Relaxed structures from a DFT study of these cases:
- Zn in place of one Co atom 0.2 Å below the Al/Co-terminated CoAl(110) surface
- Zn in place of one Co atom 2.1 Å below the Al/Co-terminated CoAl(110) surface
- Zn in place of one Co atom 4.1 Å below the Al/Co-terminated CoAl(110) surface

They can include metastable forms, forms that only their symmetry keeps from distorting, and reference structures, such as a clean host or a free molecule. Many lattices were held, and may come from another functional. Learned potentials proposed many of the starting structures, and made any amorphous part.

A slab (36 Al, 35 Co and 1 Zn atoms), relaxed in rev-vdW-DF2 with the first 24 atoms held:
72
Lattice="8.509 0 0 -2.8363 8.0223 0 0 0 23.5" pbc="T T F"
Al 0 0 5.5
Co 6.145 0.669 5.5
Al 3.782 1.337 5.5
Co 1.418 2.006 5.5
Al -0.945 2.674 5.5
Co 5.2 3.343 5.5
Al 2.836 4.011 5.5
Co 0.473 4.68 5.5
Al -1.891 5.348 5.5
Co 4.255 6.017 5.5
Al 1.891 6.685 5.5
Co -0.473 7.354 5.5
Co 4.255 0 7.506
Al 1.891 0.669 7.506
Co -0.473 1.337 7.506
Al 5.673 2.006 7.506
Co 3.309 2.674 7.506
Al 0.945 3.343 7.506
Co -1.418 4.011 7.506
Al 4.727 4.68 7.506
Co 2.364 5.348 7.506
Al 0 6.017 7.506
Co -2.364 6.685 7.506
Al 3.782 7.354 7.506
Al 0 0 9.509
Co 6.146 0.668 9.513
Al 3.78 1.337 9.502
Co 1.415 2.004 9.51
Al -0.946 2.674 9.51
Co 5.202 3.343 9.514
Al 2.836 4.011 9.501
Co 0.471 4.679 9.514
Al -1.891 5.349 9.51
Co 4.258 6.018 9.51
Al 1.892 6.685 9.502
Co -0.473 7.354 9.513
Co 4.255 0 11.503
Al 1.884 0.667 11.525
Co -0.472 1.335 11.521
Al 5.673 2.006 11.518
Co 3.302 2.672 11.499
Al 0.944 3.342 11.519
Co -1.418 4.011 11.528
Al 4.729 4.68 11.518
Co 2.371 5.35 11.499
Al 0 6.016 11.518
Co -2.364 6.687 11.521
Al 3.789 7.355 11.525
Co 6.154 0.686 13.509
Al 3.77 1.327 13.506
Co 1.405 2.012 13.513
Al -0.947 2.689 13.547
Co 5.201 3.34 13.502
Al 2.837 4.011 13.515
Co 0.472 4.682 13.502
Al 6.621 5.333 13.547
Co 4.268 6.01 13.513
Al 1.903 6.695 13.506
Co -0.481 7.336 13.509
Al 0.001 0 13.573
Co 4.255 0 15.427
Co 3.341 2.649 15.421
Co 2.332 5.374 15.421
Co -0.493 1.416 15.491
Co 6.167 6.606 15.491
Al 1.886 0.663 15.645
Al 5.62 1.933 15.629
Al 1.061 3.333 15.629
Al 4.613 4.689 15.629
Al 0.054 6.09 15.63
Al 3.788 7.36 15.645
Zn -1.417 4.011 16.103

A slab (36 Al, 35 Co and 1 Zn atoms), relaxed in rev-vdW-DF2 with the first 24 atoms held:
72
Lattice="8.509 0 0 -2.8363 8.0223 0 0 0 23.5" pbc="T T F"
Al 0 0 5.5
Co 6.145 0.669 5.5
Al 3.782 1.337 5.5
Co 1.418 2.006 5.5
Al -0.945 2.674 5.5
Co 5.2 3.343 5.5
Al 2.836 4.011 5.5
Co 0.473 4.68 5.5
Al -1.891 5.348 5.5
Co 4.255 6.017 5.5
Al 1.891 6.685 5.5
Co -0.473 7.354 5.5
Co 4.255 0 7.506
Al 1.891 0.669 7.506
Co -0.473 1.337 7.506
Al 5.673 2.006 7.506
Co 3.309 2.674 7.506
Al 0.945 3.343 7.506
Co -1.418 4.011 7.506
Al 4.727 4.68 7.506
Co 2.364 5.348 7.506
Al 0 6.017 7.506
Co -2.364 6.685 7.506
Al 3.782 7.354 7.506
Al 0.003 0 9.507
Co 6.143 0.676 9.508
Al 3.783 1.338 9.508
Co 1.418 2.006 9.516
Al 7.562 2.673 9.508
Co 5.203 3.335 9.508
Al 2.833 4.012 9.507
Co 0.464 4.677 9.508
Al -1.89 5.35 9.506
Co 4.255 6.017 9.524
Al 1.89 6.683 9.506
Co -0.464 7.357 9.508
Co 4.259 0 11.52
Al 1.896 0.672 11.519
Co 8.031 1.333 11.519
Al 5.673 2.006 11.549
Co 3.314 2.679 11.519
Al 0.941 3.34 11.519
Co 7.087 4.011 11.52
Al 4.737 4.658 11.493
Co 2.371 5.349 11.526
Al 0 6.017 11.517
Co 6.138 6.684 11.525
Al 3.773 7.376 11.493
Al 0.043 0.061 13.543
Co 6.158 0.629 13.529
Al 3.792 1.341 13.546
Co 1.418 2.006 13.51
Al 7.554 2.67 13.546
Co 5.188 3.382 13.529
Al 2.793 3.95 13.544
Co 0.491 4.669 13.506
Al -1.808 5.333 13.541
Al 1.808 6.7 13.541
Co -0.491 7.364 13.506
Zn 4.255 6.016 13.714
Co 8.028 1.331 15.468
Co 3.317 2.681 15.468
Co 7.086 4.015 15.463
Co 2.406 5.364 15.454
Co 6.103 6.669 15.454
Co 1.423 8.019 15.463
Al 1.893 0.665 15.66
Al 5.673 2.006 15.685
Al 0.943 3.346 15.66
Al 0 6.017 15.653
Al 4.748 4.619 15.922
Al 3.76 7.415 15.921

A slab (36 Al, 35 Co and 1 Zn atoms), relaxed in rev-vdW-DF2 with the first 24 atoms held:
72
Lattice="8.509 0 0 -2.8363 8.0223 0 0 0 23.5" pbc="T T F"
Al 0 0 5.5
Co 6.145 0.669 5.5
Al 3.782 1.337 5.5
Co 1.418 2.006 5.5
Al -0.945 2.674 5.5
Co 5.2 3.343 5.5
Al 2.836 4.011 5.5
Co 0.473 4.68 5.5
Al -1.891 5.348 5.5
Co 4.255 6.017 5.5
Al 1.891 6.685 5.5
Co -0.473 7.354 5.5
Co 4.255 0 7.506
Al 1.891 0.669 7.506
Co -0.473 1.337 7.506
Al 5.673 2.006 7.506
Co 3.309 2.674 7.506
Al 0.945 3.343 7.506
Co -1.418 4.011 7.506
Al 4.727 4.68 7.506
Co 2.364 5.348 7.506
Al 0 6.017 7.506
Co -2.364 6.685 7.506
Al 3.782 7.354 7.506
Al 0 0 9.507
Co 6.137 0.666 9.532
Al 3.769 1.37 9.46
Co 1.417 2.006 9.526
Al -0.945 2.674 9.508
Co 5.197 3.342 9.525
Al 2.836 4.011 9.526
Co 0.476 4.68 9.524
Al -1.891 5.348 9.508
Co 4.255 6.016 9.526
Al 1.904 6.652 9.46
Co -0.464 7.356 9.532
Al 1.814 0.689 11.545
Co 8.014 1.344 11.528
Al 5.707 2.065 11.544
Co 3.316 2.647 11.535
Al 0.951 3.345 11.545
Co -1.418 4.011 11.527
Al 4.721 4.677 11.545
Co 2.357 5.375 11.535
Al -0.035 5.957 11.544
Co -2.341 6.678 11.528
Al 3.858 7.334 11.545
Zn 4.254 -0.001 11.564
Co 6.132 0.663 13.519
Co 1.416 2.008 13.533
Co 5.197 3.346 13.533
Co 0.475 4.676 13.533
Co 4.256 6.014 13.533
Co -0.46 7.358 13.519
Al 0 0 13.568
Al 3.764 1.386 13.644
Al 7.562 2.671 13.565
Al 2.836 4.011 13.566
Al -1.891 5.351 13.565
Al 1.908 6.635 13.644
Co 4.254 0 15.492
Co -0.468 1.335 15.484
Co 3.296 2.703 15.521
Co -1.418 4.011 15.473
Co 2.376 5.318 15.521
Co 6.14 6.686 15.484
Al 1.89 0.669 15.692
Al 5.674 2.009 15.693
Al 0.932 3.34 15.695
Al 4.74 4.681 15.695
Al -0.002 6.013 15.692
Al 3.781 7.352 15.692
